Relaxed point defects in ScMgNaGe2Se6 (P312)

Each is one defect in a periodic cell, named by the atoms that it adds and removes. Nearby atoms may have rearranged, and its site needn't be the most stable one. Unless it was free, the lattice is the bulk crystal's, which may come from another functional.

One Se vacancy (Ge10Mg5Na5Sc5Se29, charge -1, atomic moments summing to 0.6 μB), relaxed in r2SCAN+rVV10:
54
Lattice="-3.305 -5.7244 7.3672 -9.915 5.7244 0 0 -11.4488 -7.3672" pbc="T T T"
Se -4.476 -7.654 -5.456
Se -7.649 -5.744 -5.497
Se -1.129 -9.38 -5.402
Ge -9.919 -5.679 -4.891
Sc -6.563 -7.621 -3.808
Mg -3.349 -9.511 -3.749
Mg -6.543 -3.854 -3.728
Sc -9.843 -2.118 -3.42
Ge -3.173 -5.734 -2.985
Ge -6.636 -11.425 -2.542
Ge -9.915 -5.757 -2.521
Se -5.444 -5.809 -2.186
Se -2.207 -7.738 -2.054
Se -5.43 -13.38 -1.974
Se -2.298 -11.497 -1.975
Se -12.129 -9.4 -1.966
Se -5.508 -9.431 -2.008
Se -8.693 -7.697 -2.021
Se -2.207 -3.747 -2.042
Se -9.164 -0.016 -2.048
Ge -6.67 -0.014 -2.046
Se -8.915 -11.421 -1.949
Se -5.407 -2.117 -1.943
Se -8.725 -3.833 -1.813
Na -6.644 -15.215 -0.001
Na -3.27 -9.525 0.006
Na -9.913 -9.369 0.034
Na -6.452 -4.074 -0.005
Na -10.044 1.888 -0.004
Ge -6.234 -11.431 1.934
Se -7.802 -1.999 1.91
Se -1.211 -1.921 1.947
Se -4.35 -0.065 1.916
Se -7.754 1.992 1.882
Se -7.729 -9.447 1.953
Se -4.495 -7.733 1.989
Se -4.407 -3.757 1.987
Se -10.927 -0.051 1.982
Se -11.193 -7.634 2.098
Se -7.728 -5.741 2.088
Se -11.113 -3.754 2.125
Ge -6.653 -0.018 2.459
Ge -3.295 -5.768 2.551
Ge -9.98 -5.728 2.893
Sc -6.696 -7.668 3.693
Mg -6.635 -3.83 3.701
Sc -9.88 -1.916 3.727
Sc -3.333 -1.892 3.668
Mg -9.911 1.917 3.665
Mg -3.237 -9.288 3.887
Ge -3.326 -5.705 4.918
Se -5.618 -5.77 5.449
Se -8.753 -3.595 5.41
Se -11.976 -1.871 5.568

One interstitial Mg atom (Ge10Mg6Na5Sc5Se30, charge +1, atomic moments summing to 0.6 μB), relaxed in r2SCAN+rVV10:
56
Lattice="-3.305 -5.7244 7.3672 -9.915 5.7244 0 0 -11.4488 -7.3672" pbc="T T T"
Se -1.059 -9.483 -5.399
Se -4.539 -7.909 -5.315
Se -7.586 -5.773 -5.349
Ge -9.878 -5.75 -4.782
Sc -6.574 -7.651 -3.697
Mg -6.699 -3.757 -3.665
Sc -9.918 -1.885 -3.698
Sc -3.304 -13.342 -3.633
Mg -3.192 -9.549 -3.647
Ge -3.289 -5.735 -2.802
Ge -6.664 -11.457 -2.367
Ge -9.878 -5.678 -2.413
Se -2.183 -3.75 -2.084
Se -12.154 -9.497 -1.98
Se -2.123 -7.641 -2.01
Se -5.571 -5.762 -1.959
Se -5.401 -1.972 -1.997
Se -5.412 -13.394 -1.862
Se -8.969 -11.534 -1.884
Se -2.265 -11.512 -1.897
Se -8.804 -3.663 -1.881
Se -8.84 -0.065 -1.945
Se -5.557 -9.425 -1.752
Se -8.706 -7.679 -1.826
Na -10.06 -9.611 0.005
Na -3.168 -9.566 -0.004
Mg -6.667 -7.59 0.007
Na -6.581 -3.634 0.004
Na -3.316 1.836 0.024
Na -9.941 1.923 -0.019
Se -4.533 -7.655 1.794
Se -7.602 -5.731 1.838
Se -7.778 -9.306 1.893
Se -11.103 -7.713 1.918
Se -10.977 -3.704 1.92
Se -4.396 -3.645 1.928
Se -10.943 -0.081 1.9
Se -4.173 -11.501 1.962
Se -1.168 -1.971 2.03
Se -7.772 -1.906 2.022
Se -7.8 1.997 2.047
Ge -6.609 -11.507 2.117
Se -4.325 -0.045 2.05
Ge -9.924 -5.752 2.43
Ge -3.325 -5.683 2.409
Ge -6.607 0.052 2.627
Mg -3.261 -9.635 3.68
Sc -6.61 -7.66 3.666
Mg -6.557 -3.736 3.703
Sc -9.924 -1.923 3.681
Mg -9.965 1.809 3.691
Ge -3.35 -5.764 4.776
Ge -9.876 -5.728 4.8
Se -5.634 -5.755 5.339
Se -12.08 -1.993 5.346
Se -8.788 -3.727 5.378

One interstitial Sc atom (Ge10Mg5Na5Sc6Se30, charge +3), relaxed in r2SCAN+rVV10:
56
Lattice="-3.305 -5.7244 7.3672 -9.915 5.7244 0 0 -11.4488 -7.3672" pbc="T T T"
Se -1.044 -9.492 -5.338
Se -4.49 -7.739 -5.332
Se -7.576 -5.752 -5.242
Ge -3.308 -5.766 -4.846
Ge -9.882 -5.765 -4.702
Sc -3.29 -13.339 -3.61
Mg -3.169 -9.539 -3.627
Sc -6.593 -7.648 -3.65
Mg -6.827 -3.692 -3.649
Sc -9.931 -1.896 -3.644
Ge -3.274 -5.706 -2.456
Ge -6.688 -11.506 -2.347
Ge -9.907 -5.647 -2.334
Se -5.421 -2.011 -2.057
Se -12.163 -9.5 -1.96
Se -2.16 -3.694 -1.967
Se -8.836 -0.068 -1.957
Se -8.987 -11.547 -1.87
Se -2.105 -7.655 -1.89
Se -5.386 -13.385 -1.804
Se -2.284 -11.521 -1.834
Se -5.589 -5.785 -1.79
Se -8.843 -3.626 -1.809
Se -5.573 -9.436 -1.741
Se -8.694 -7.654 -1.747
Na -10.121 -9.671 0.027
Na -3.197 -9.604 0.033
Sc -6.624 -7.631 0.032
Na -6.585 -3.572 0.045
Na -9.858 1.94 0.022
Na -3.287 1.838 0.05
Se -4.533 -7.644 1.819
Se -7.63 -5.817 1.809
Se -7.694 -9.441 1.853
Se -11.191 -7.691 1.889
Se -10.997 -3.706 1.904
Se -4.397 -3.622 1.941
Se -10.93 -0.093 1.878
Se -4.336 -11.526 1.961
Se -7.759 -1.898 2.046
Se -1.143 -1.974 2.068
Se -4.302 0.009 2.099
Se -7.743 2.03 2.095
Ge -9.972 -5.759 2.411
Ge -3.297 -5.641 2.417
Ge -6.583 0.056 2.654
Mg -3.25 -9.649 3.691
Sc -6.592 -7.638 3.721
Mg -6.52 -3.687 3.749
Sc -9.923 -1.934 3.685
Mg -9.983 1.767 3.686
Ge -3.336 -5.77 4.784
Ge -9.868 -5.727 4.779
Se -5.628 -5.754 5.336
Se -12.079 -2.003 5.338
Se -8.772 -3.748 5.378

One interstitial Sc atom (Ge10Mg5Na5Sc6Se30, charge +2, atomic moments summing to 0.7 μB), relaxed in r2SCAN+rVV10:
56
Lattice="-3.305 -5.7244 7.3672 -9.915 5.7244 0 0 -11.4488 -7.3672" pbc="T T T"
Se -1.061 -9.495 -5.33
Se -4.492 -7.756 -5.317
Se -7.587 -5.759 -5.234
Ge -3.309 -5.769 -4.86
Ge -9.89 -5.759 -4.677
Sc -3.296 -13.339 -3.609
Mg -3.186 -9.539 -3.616
Sc -6.59 -7.646 -3.619
Mg -6.807 -3.708 -3.635
Sc -9.921 -1.89 -3.649
Ge -3.277 -5.7 -2.47
Ge -6.673 -11.488 -2.327
Ge -9.901 -5.669 -2.304
Se -5.418 -1.99 -2.063
Se -12.159 -9.498 -1.959
Se -2.158 -3.687 -1.985
Se -8.832 -0.057 -1.956
Se -8.984 -11.542 -1.872
Se -2.103 -7.651 -1.897
Se -5.399 -13.408 -1.828
Se -2.298 -11.515 -1.842
Se -5.59 -5.755 -1.81
Se -8.835 -3.631 -1.813
Se -5.527 -9.433 -1.737
Se -8.698 -7.697 -1.749
Na -10.113 -9.679 0.035
Na -3.192 -9.6 0.036
Sc -6.637 -7.628 0.04
Na -6.576 -3.566 0.031
Na -9.863 1.942 0.024
Na -3.295 1.835 0.051
Se -4.5 -7.676 1.832
Se -7.593 -5.778 1.797
Se -7.719 -9.442 1.873
Se -11.181 -7.72 1.91
Se -11.021 -3.692 1.927
Se -4.399 -3.632 1.941
Se -10.924 -0.078 1.889
Se -4.323 -11.532 1.962
Se -7.768 -1.893 2.031
Se -1.145 -1.973 2.074
Se -4.314 0.003 2.095
Se -7.746 2.028 2.104
Ge -9.956 -5.757 2.36
Ge -3.301 -5.657 2.414
Ge -6.594 0.049 2.671
Mg -3.254 -9.639 3.692
Sc -6.598 -7.636 3.684
Mg -6.536 -3.7 3.729
Sc -9.924 -1.932 3.689
Mg -9.977 1.781 3.697
Ge -9.875 -5.721 4.735
Ge -3.342 -5.763 4.78
Se -5.635 -5.752 5.33
Se -8.775 -3.747 5.369
Se -12.085 -1.993 5.351

One interstitial Ge atom (Ge11Mg5Na5Sc5Se30, charge +4), relaxed in r2SCAN+rVV10:
56
Lattice="-3.305 -5.7244 7.3672 -9.915 5.7244 0 0 -11.4488 -7.3672" pbc="T T T"
Se -1.017 -9.521 -5.328
Se -4.488 -7.738 -5.33
Se -7.56 -5.734 -5.22
Ge -3.322 -5.748 -4.851
Ge -9.87 -5.803 -4.683
Mg -3.144 -9.533 -3.654
Sc -9.946 -1.886 -3.657
Sc -3.281 -13.325 -3.626
Sc -6.574 -7.622 -3.645
Mg -6.889 -3.667 -3.627
Ge -3.285 -5.69 -2.442
Ge -6.698 -11.483 -2.304
Ge -9.915 -5.643 -2.286
Se -5.41 -2.042 -2.065
Se -12.151 -9.52 -2.01
Se -2.126 -3.689 -1.97
Se -8.79 -0.098 -1.97
Se -9.001 -11.579 -1.874
Se -2.111 -7.645 -1.899
Se -5.363 -13.347 -1.783
Se -2.299 -11.529 -1.824
Se -8.892 -3.598 -1.792
Se -5.626 -9.396 -1.677
Se -8.639 -7.6 -1.671
Se -5.595 -5.797 -1.739
Na -10.102 -9.673 0.005
Na -3.224 -9.586 0.032
Ge -6.647 -7.622 0.046
Na -6.613 -3.572 0.047
Na -9.806 1.915 0.012
Na -3.281 1.855 0.037
Se -7.676 -9.415 1.822
Se -4.59 -7.594 1.751
Se -7.634 -5.874 1.752
Se -10.951 -0.14 1.814
Se -11.218 -7.711 1.87
Se -10.998 -3.727 1.885
Se -4.398 -3.59 1.925
Se -4.35 -11.533 1.955
Se -1.147 -1.98 2.037
Se -7.743 -1.867 2.056
Se -4.299 0.028 2.094
Se -7.759 2.051 2.132
Ge -9.976 -5.793 2.36
Ge -3.311 -5.626 2.354
Ge -6.569 0.085 2.677
Mg -10.019 1.684 3.609
Mg -3.213 -9.707 3.701
Sc -6.584 -7.652 3.734
Sc -9.923 -1.955 3.664
Mg -6.48 -3.62 3.776
Ge -3.344 -5.79 4.742
Ge -9.828 -5.745 4.743
Se -5.635 -5.731 5.304
Se -12.075 -2.008 5.318
Se -8.767 -3.752 5.359

One interstitial Ge atom (Ge11Mg5Na5Sc5Se30, charge -2), loosely relaxed in r2SCAN+rVV10:
56
Lattice="-3.305 -5.7244 7.3672 -9.915 5.7244 0 0 -11.4488 -7.3672" pbc="T T T"
Se -1.203 -9.522 -5.365
Se -7.654 -5.869 -5.364
Se -4.61 -7.995 -5.232
Ge -9.923 -5.717 -4.749
Sc -6.583 -7.667 -3.662
Sc -9.915 -1.888 -3.68
Mg -3.278 -9.566 -3.597
Sc -3.293 -13.339 -3.515
Mg -9.949 -9.567 -3.532
Mg -6.71 -3.798 -3.539
Ge -3.265 -5.728 -3.221
Ge -9.882 -5.681 -2.37
Ge -6.654 -11.457 -2.31
Se -5.501 -5.703 -2.156
Se -2.205 -7.605 -2.113
Se -2.177 -3.816 -2.132
Se -5.476 -1.88 -2.062
Se -8.77 -0.082 -2.013
Se -5.43 -13.416 -1.775
Se -8.947 -11.494 -1.777
Se -2.274 -11.487 -1.832
Se -12.139 -9.462 -1.832
Se -5.52 -9.46 -1.755
Se -8.75 -7.7 -1.824
Se -8.836 -3.699 -1.728
Na -3.101 -9.431 0.043
Na -6.429 -3.673 0.004
Na -10.004 1.812 -0.008
Na -9.999 -9.575 0.136
Na -3.536 1.805 0.074
Ge -6.612 -7.42 0.385
Ge -6.526 -11.535 1.544
Ge -10.014 -5.752 1.669
Se -7.699 -9.15 1.946
Se -4.037 -11.471 1.99
Se -4.432 -7.652 1.967
Se -7.79 -1.961 2.05
Se -11.194 -8.017 2.14
Se -7.372 -5.616 2.092
Se -4.343 -3.641 2.073
Se -11.138 -3.442 2.149
Se -1.183 -1.98 2.127
Se -4.36 -0.129 2.121
Se -10.91 0.064 2.092
Se -7.837 1.93 2.105
Ge -3.282 -5.668 2.599
Ge -6.654 -0.017 2.68
Mg -3.235 -9.653 3.792
Sc -6.614 -7.601 3.817
Mg -6.548 -3.724 3.814
Sc -9.937 -1.93 3.793
Ge -9.937 -5.739 4.237
Ge -3.324 -5.76 4.977
Se -8.816 -3.828 5.268
Se -5.596 -5.747 5.551
Se -12.048 -1.952 5.594

One interstitial Ge atom (Ge11Mg5Na5Sc5Se30, charge -4), loosely relaxed in r2SCAN+rVV10:
56
Lattice="-3.305 -5.7244 7.3672 -9.915 5.7244 0 0 -11.4488 -7.3672" pbc="T T T"
Se -1.217 -9.514 -5.302
Se -7.663 -5.872 -5.306
Se -4.574 -7.908 -5.205
Ge -9.944 -5.725 -4.715
Sc -6.559 -7.637 -3.591
Sc -9.926 -1.905 -3.588
Sc -3.302 -13.367 -3.52
Mg -9.934 -9.545 -3.547
Mg -3.296 -9.532 -3.526
Mg -6.715 -3.797 -3.477
Ge -3.253 -5.702 -3.131
Ge -6.658 -11.476 -2.274
Ge -9.913 -5.704 -2.332
Se -5.506 -5.704 -2.066
Se -12.15 -9.554 -2.026
Se -2.215 -7.614 -2.024
Se -2.183 -3.83 -1.991
Se -5.501 -1.87 -2
Se -8.753 -0.062 -1.985
Se -2.291 -11.473 -1.781
Se -8.774 -7.723 -1.821
Se -5.416 -13.391 -1.682
Se -8.937 -11.506 -1.725
Se -5.52 -9.465 -1.743
Se -8.831 -3.737 -1.674
Na -3.495 1.772 0.046
Na -9.83 1.909 0
Na -10.15 -9.584 0.118
Na -3.188 -9.483 0.114
Na -6.399 -3.681 0.07
Ge -6.607 -7.588 0.561
Ge -6.544 -11.492 1.607
Ge -3.254 -5.637 1.645
Ge -10.001 -5.781 1.67
Se -4.043 -11.548 2.072
Se -7.888 -9.224 2.075
Se -4.599 -7.936 2.111
Se -7.363 -5.65 2.09
Se -11.113 -3.483 2.079
Se -7.743 -1.963 2.072
Se -1.186 -1.959 2.084
Se -10.669 0.091 2.12
Se -11.239 -8.03 2.205
Se -4.464 -3.421 2.165
Se -4.323 0.027 2.207
Se -7.739 1.986 2.155
Ge -6.624 -0.014 2.711
Sc -9.966 -1.882 3.731
Mg -3.238 -9.647 3.805
Mg -6.512 -3.727 3.843
Sc -6.597 -7.617 3.889
Ge -9.915 -5.732 4.249
Ge -3.319 -5.739 4.253
Se -8.808 -3.805 5.25
Se -12.122 -1.888 5.34
Se -5.485 -5.712 5.378

One interstitial Ge atom (Ge11Mg5Na5Sc5Se30, charge +1, atomic moments summing to 0.6 μB), relaxed in r2SCAN+rVV10:
56
Lattice="-3.305 -5.7244 7.3672 -9.915 5.7244 0 0 -11.4488 -7.3672" pbc="T T T"
Se -1.057 -9.465 -5.419
Se -4.53 -7.891 -5.351
Se -7.597 -5.766 -5.394
Ge -9.886 -5.746 -4.826
Sc -6.579 -7.649 -3.751
Sc -3.305 -13.344 -3.66
Mg -3.199 -9.55 -3.681
Mg -6.713 -3.749 -3.664
Sc -9.921 -1.888 -3.692
Ge -3.281 -5.728 -2.83
Ge -9.897 -5.684 -2.457
Ge -6.654 -11.466 -2.417
Se -12.129 -9.475 -1.993
Se -2.139 -7.646 -2.026
Se -5.569 -5.737 -2.039
Se -2.191 -3.763 -2.047
Se -5.415 -1.968 -1.954
Se -5.403 -13.392 -1.877
Se -8.95 -11.518 -1.896
Se -2.279 -11.501 -1.926
Se -8.731 -7.697 -1.907
Se -8.818 -3.683 -1.887
Se -8.861 -0.077 -1.909
Se -5.533 -9.439 -1.832
Na -10.037 -9.574 -0.006
Na -3.168 -9.554 0
Ge -6.658 -7.605 0.021
Na -6.594 -3.693 0.007
Na -9.954 1.903 -0.01
Na -3.305 1.863 0.022
Se -7.776 -9.294 1.932
Se -11.096 -7.702 1.934
Se -4.508 -7.683 1.89
Se -7.608 -5.705 1.946
Se -4.407 -3.671 1.94
Se -10.945 -0.096 1.909
Se -4.148 -11.49 1.967
Se -10.979 -3.702 1.952
Se -1.178 -1.968 1.992
Se -7.787 -1.926 2.008
Se -4.326 -0.058 2.007
Se -7.793 1.983 2.005
Ge -6.583 -11.504 2.094
Ge -3.317 -5.691 2.448
Ge -9.935 -5.743 2.489
Ge -6.609 0.031 2.579
Mg -3.256 -9.63 3.721
Sc -6.609 -7.648 3.733
Mg -6.565 -3.739 3.735
Sc -9.921 -1.921 3.703
Mg -9.966 1.809 3.66
Ge -3.335 -5.755 4.815
Ge -9.892 -5.725 4.856
Se -5.614 -5.753 5.397
Se -8.801 -3.719 5.419
Se -12.064 -1.981 5.39

One interstitial Ge atom (Ge11Mg5Na5Sc5Se30, charge -1, atomic moments summing to 0.6 μB), relaxed in r2SCAN+rVV10:
56
Lattice="-3.305 -5.7244 7.3672 -9.915 5.7244 0 0 -11.4488 -7.3672" pbc="T T T"
Se -1.15 -9.504 -5.377
Se -7.63 -5.834 -5.387
Se -4.583 -7.995 -5.245
Ge -9.902 -5.728 -4.777
Sc -6.573 -7.656 -3.678
Sc -9.937 -1.881 -3.687
Mg -9.951 -9.588 -3.577
Mg -3.263 -9.568 -3.612
Mg -6.713 -3.778 -3.568
Sc -3.293 -13.338 -3.543
Ge -3.278 -5.721 -3.206
Ge -9.892 -5.69 -2.401
Ge -6.642 -11.454 -2.332
Se -5.5 -5.683 -2.165
Se -2.205 -7.591 -2.111
Se -2.196 -3.821 -2.126
Se -5.45 -1.913 -1.978
Se -12.129 -9.468 -1.866
Se -8.814 -0.078 -1.94
Se -5.413 -13.403 -1.782
Se -8.94 -11.518 -1.807
Se -2.276 -11.493 -1.838
Se -5.528 -9.452 -1.757
Se -8.749 -7.699 -1.849
Se -8.842 -3.697 -1.776
Na -3.133 -9.45 0.018
Na -6.495 -3.691 0.016
Na -10.012 1.844 0.006
Na -9.983 -9.597 0.09
Na -3.44 1.839 0.088
Ge -6.668 -7.48 0.351
Ge -6.531 -11.539 1.587
Se -4.031 -11.464 1.996
Se -7.742 -9.15 1.958
Se -4.465 -7.661 1.953
Se -4.366 -3.652 2.043
Se -10.928 -0.002 2.044
Se -11.164 -7.932 2.061
Ge -9.986 -5.76 2.1
Se -7.452 -5.607 2.073
Se -11.082 -3.538 2.067
Se -7.786 -1.95 2.059
Se -1.184 -1.976 2.09
Se -4.353 -0.128 2.083
Se -7.836 1.953 2.079
Ge -3.301 -5.676 2.563
Ge -6.64 0.008 2.658
Mg -3.243 -9.651 3.774
Sc -6.604 -7.616 3.808
Mg -6.55 -3.71 3.824
Sc -9.93 -1.926 3.773
Ge -9.916 -5.734 4.55
Ge -3.324 -5.756 4.938
Se -8.815 -3.784 5.365
Se -5.598 -5.747 5.524
Se -12.049 -1.967 5.53

One interstitial Ge atom (Ge11Mg5Na5Sc5Se30, charge -3, atomic moments summing to 0.7 μB), loosely relaxed in r2SCAN+rVV10:
56
Lattice="-3.305 -5.7244 7.3672 -9.915 5.7244 0 0 -11.4488 -7.3672" pbc="T T T"
Se -1.17 -9.487 -5.328
Se -7.652 -5.826 -5.345
Se -4.558 -7.912 -5.244
Ge -9.936 -5.731 -4.766
Sc -3.308 -13.373 -3.568
Mg -9.934 -9.554 -3.582
Mg -3.289 -9.531 -3.568
Sc -6.554 -7.636 -3.645
Sc -9.937 -1.897 -3.584
Mg -6.719 -3.772 -3.499
Ge -3.266 -5.7 -3.098
Ge -9.916 -5.715 -2.39
Ge -6.638 -11.463 -2.313
Se -12.154 -9.565 -2.057
Se -5.511 -5.691 -2.098
Se -2.223 -7.612 -2.03
Se -2.203 -3.842 -1.966
Se -8.768 -7.719 -1.87
Se -5.482 -1.886 -1.919
Se -8.785 -0.064 -1.892
Se -2.283 -11.49 -1.817
Se -5.512 -9.45 -1.779
Se -5.402 -13.376 -1.707
Se -8.915 -11.51 -1.746
Se -8.837 -3.743 -1.723
Na -9.846 1.939 0.012
Na -10.137 -9.568 0.057
Na -3.196 -9.526 0.09
Na -6.451 -3.701 0.064
Na -3.411 1.792 0.054
Ge -6.639 -7.625 0.554
Ge -6.532 -11.478 1.683
Ge -3.275 -5.664 1.684
Se -11.084 -3.524 2.046
Se -1.19 -1.96 2.035
Se -4.003 -11.55 2.087
Se -7.938 -9.198 2.079
Se -11.217 -7.961 2.14
Se -4.64 -7.98 2.104
Ge -9.991 -5.766 2.056
Se -7.425 -5.648 2.085
Se -4.502 -3.452 2.145
Se -7.745 -1.969 2.079
Se -10.67 0.058 2.097
Se -7.739 1.988 2.113
Se -4.316 0.017 2.157
Ge -6.614 -0.005 2.675
Sc -9.942 -1.852 3.735
Mg -3.243 -9.665 3.817
Sc -6.599 -7.647 3.886
Mg -6.516 -3.712 3.861
Ge -3.323 -5.748 4.265
Ge -9.905 -5.713 4.529
Se -8.803 -3.764 5.348
Se -12.123 -1.898 5.318
Se -5.488 -5.724 5.365

One interstitial Se atom (Ge10Mg5Na5Sc5Se31, charge +2), relaxed in r2SCAN+rVV10:
56
Lattice="-3.305 -5.7244 7.3672 -9.915 5.7244 0 0 -11.4488 -7.3672" pbc="T T T"
Se -4.412 -7.705 -5.506
Se -1.093 -9.418 -5.401
Se -7.612 -5.749 -5.406
Ge -9.91 -5.713 -4.889
Ge -3.141 -5.865 -4.833
Sc -6.498 -7.624 -3.809
Sc -3.263 -13.323 -3.7
Mg -3.274 -9.569 -3.682
Mg -6.721 -3.812 -3.611
Sc -9.906 -1.896 -3.631
Ge -6.591 -11.42 -2.509
Ge -3.271 -5.733 -2.464
Ge -9.949 -5.601 -2.528
Se -8.701 -7.612 -2.19
Se -8.891 -11.473 -1.957
Se -12.107 -9.431 -2.01
Se -5.495 -9.399 -1.994
Se -5.575 -5.77 -1.983
Se -5.391 -1.959 -2.013
Se -8.829 -0.027 -1.961
Se -2.28 -11.501 -1.905
Se -2.091 -7.694 -1.913
Se -8.806 -3.669 -1.863
Se -2.151 -3.729 -1.929
Se -5.32 -13.3 -1.847
Na -10.144 -9.628 -0.024
Na -3.326 -9.502 -0.017
Na -6.48 -3.722 -0.02
Na -9.859 1.906 -0.006
Se -7.817 -7.863 0.279
Se -7.734 -5.921 1.668
Se -4.209 -11.504 1.936
Se -11.01 -3.686 1.902
Se -1.162 -1.958 1.939
Se -10.925 -0.099 1.881
Se -4.289 -0.052 1.936
Se -7.695 1.993 1.939
Se -11.156 -7.731 1.958
Se -4.497 -7.694 1.954
Se -4.402 -3.703 1.969
Se -7.753 -2.009 1.986
Se -7.709 -9.57 2.195
Ge -10.041 -5.744 2.458
Ge -3.292 -5.729 2.478
Ge -6.575 -0.014 2.497
Mg -9.944 1.796 3.591
Mg -3.246 -9.526 3.688
Sc -9.898 -1.902 3.683
Sc -6.507 -7.659 3.764
Mg -6.42 -3.576 3.845
Ge -9.846 -5.708 4.821
Ge -3.274 -5.732 4.832
Se -5.59 -5.721 5.359
Se -8.746 -3.708 5.377
Se -12.007 -1.954 5.422
Na -6.542 -3.854 7.358

One interstitial Se atom (Ge10Mg5Na5Sc5Se31, charge +4), relaxed in r2SCAN+rVV10:
56
Lattice="-3.305 -5.7244 7.3672 -9.915 5.7244 0 0 -11.4488 -7.3672" pbc="T T T"
Na -3.25 -9.597 -7.327
Se -1.008 -9.498 -5.339
Se -4.467 -7.743 -5.347
Se -7.554 -5.73 -5.241
Ge -3.304 -5.765 -4.859
Ge -9.861 -5.784 -4.705
Mg -3.127 -9.534 -3.654
Sc -6.589 -7.652 -3.686
Sc -3.275 -13.323 -3.628
Mg -6.926 -3.645 -3.627
Sc -9.952 -1.888 -3.635
Ge -6.698 -11.505 -2.357
Ge -3.29 -5.684 -2.44
Ge -9.911 -5.635 -2.318
Se -5.423 -2.04 -2.061
Se -12.127 -9.511 -2.027
Se -8.993 -11.555 -1.888
Se -2.122 -7.641 -1.898
Se -2.151 -3.695 -1.942
Se -8.805 -0.091 -1.947
Se -5.356 -13.352 -1.79
Se -2.29 -11.507 -1.836
Se -5.588 -9.424 -1.764
Se -5.615 -5.793 -1.784
Se -8.881 -3.608 -1.776
Se -8.677 -7.649 -1.738
Na -10.13 -9.659 0.011
Na -3.224 -9.582 0.037
Se -6.645 -7.642 0.032
Na -9.85 1.924 0.014
Na -6.596 -3.594 0.057
Se -7.678 -9.42 1.844
Se -4.561 -7.622 1.809
Se -7.64 -5.863 1.8
Se -10.96 -0.139 1.821
Se -11.229 -7.698 1.88
Se -10.988 -3.721 1.893
Se -4.406 -3.594 1.937
Se -4.334 -11.513 1.974
Se -1.132 -1.976 2.042
Se -7.763 -1.881 2.032
Se -4.291 0.024 2.078
Se -7.752 2.032 2.076
Ge -9.986 -5.786 2.393
Ge -3.313 -5.617 2.387
Ge -6.572 0.068 2.631
Mg -10.016 1.692 3.608
Mg -3.207 -9.694 3.737
Sc -6.576 -7.639 3.75
Sc -9.922 -1.95 3.675
Mg -6.484 -3.616 3.802
Ge -3.343 -5.785 4.767
Ge -9.838 -5.74 4.775
Se -5.627 -5.736 5.34
Se -12.075 -2.002 5.341
Se -8.774 -3.75 5.388

One interstitial Se atom (Ge10Mg5Na5Sc5Se31, charge -2), loosely relaxed in r2SCAN+rVV10:
56
Lattice="-3.305 -5.7244 7.3672 -9.915 5.7244 0 0 -11.4488 -7.3672" pbc="T T T"
Se -4.442 -7.725 -5.311
Se -7.441 -5.83 -5.239
Ge -9.904 -5.697 -5.222
Se -1.327 -9.257 -4.94
Ge -3.309 -5.74 -4.753
Sc -6.584 -7.643 -3.605
Mg -6.624 -3.851 -3.637
Sc -9.929 -1.892 -3.531
Mg -3.377 -9.503 -3.444
Ge -9.942 -5.752 -2.77
Ge -6.584 -11.494 -2.537
Se -11.874 -9.297 -2.499
Ge -3.299 -5.706 -2.381
Se -8.741 -7.699 -2.054
Se -5.375 -13.455 -2.043
Se -8.889 -11.494 -2.038
Se -2.292 -11.514 -2.014
Se -8.824 -3.795 -1.978
Se -5.448 -2.008 -1.96
Se -2.212 -3.67 -1.901
Se -8.847 -0.019 -1.875
Se -5.546 -9.496 -1.831
Se -5.59 -5.796 -1.838
Se -2.112 -7.607 -1.708
Na -10.133 -9.608 -0.068
Se -3.186 -16.112 -0.031
Na -6.263 -15.276 0.029
Na -6.652 -3.839 -0.003
Na -9.897 1.865 -0.015
Na -3.299 -9.623 0.054
Se -1.176 -2.003 1.771
Se -7.664 -5.833 1.881
Se -11.006 -3.758 1.932
Se -4.431 -3.787 1.94
Se -7.776 -1.966 1.919
Se -10.94 -0.134 1.926
Se -4.297 0.032 1.876
Se -7.619 2.023 1.87
Se -7.75 -9.5 1.958
Se -11.156 -7.73 1.998
Se -4.472 -7.71 2.014
Se -4.309 -11.437 2.078
Ge -9.936 -5.779 2.497
Ge -6.564 -0.003 2.457
Ge -3.291 -5.743 2.699
Mg -9.77 1.904 3.448
Sc -3.274 -1.878 3.499
Sc -6.62 -7.674 3.63
Mg -6.595 -3.864 3.613
Mg -3.312 -9.525 3.718
Sc -9.911 -1.933 3.654
Ge -9.879 -5.729 4.862
Ge -3.273 -5.703 5.148
Se -5.719 -5.818 5.246
Se -8.727 -3.734 5.378
Se -11.978 -2.053 5.367

One interstitial Se atom (Ge10Mg5Na5Sc5Se31, charge -4), loosely relaxed in r2SCAN+rVV10:
56
Lattice="-3.305 -5.7244 7.3672 -9.915 5.7244 0 0 -11.4488 -7.3672" pbc="T T T"
Se -1.118 -9.444 -5.428
Se -7.584 -5.766 -5.404
Se -4.479 -7.952 -4.979
Ge -9.898 -5.731 -4.926
Sc -9.917 -1.908 -3.734
Sc -6.611 -7.658 -3.611
Mg -6.602 -3.788 -3.648
Mg -3.267 -9.625 -3.506
Ge -3.302 -5.69 -2.755
Ge -9.921 -5.73 -2.543
Ge -6.66 -11.458 -2.19
Se -11.922 -9.212 -2.161
Se -5.318 -13.465 -2.018
Se -8.73 -7.668 -1.962
Se -2.077 -7.616 -2.007
Se -5.569 -5.729 -2
Se -8.795 -3.726 -1.99
Se -2.203 -3.74 -1.964
Se -8.891 -0.121 -1.996
Se -2.264 -11.438 -1.893
Se -5.499 -1.933 -1.901
Se -5.49 -9.398 -1.845
Na -9.778 -9.641 -0.091
Na -9.859 1.807 -0.062
Na -6.78 -15.084 0.019
Se -7.639 -11.785 -0.023
Na -3.37 -9.344 0.044
Na -6.509 -3.797 0.045
Se -1.187 -1.899 1.742
Se -11.008 -3.798 1.754
Se -4.236 -11.472 1.94
Se -11.08 -7.733 1.927
Se -7.606 -5.736 1.906
Se -11.121 -0.071 1.887
Se -7.731 -1.933 1.967
Se -4.329 -0.005 2.034
Se -7.716 1.998 1.965
Se -4.503 -7.628 2.139
Se -4.392 -3.784 2.093
Ge -6.652 -11.418 2.159
Se -7.787 -9.236 2.178
Ge -9.895 -5.748 2.441
Ge -6.612 0.02 2.73
Ge -3.309 -5.726 3.134
Mg -10.006 1.95 3.406
Sc -10.031 -1.933 3.491
Mg -3.374 -9.559 3.634
Sc -3.294 -1.928 3.638
Mg -6.592 -3.786 3.664
Sc -6.576 -7.545 3.803
Ge -9.905 -5.686 4.818
Se -9.206 0.021 4.916
Se -11.996 -2.265 5.219
Se -8.801 -3.667 5.3
Se -5.806 -5.661 5.399
Ge -3.251 -5.721 5.733
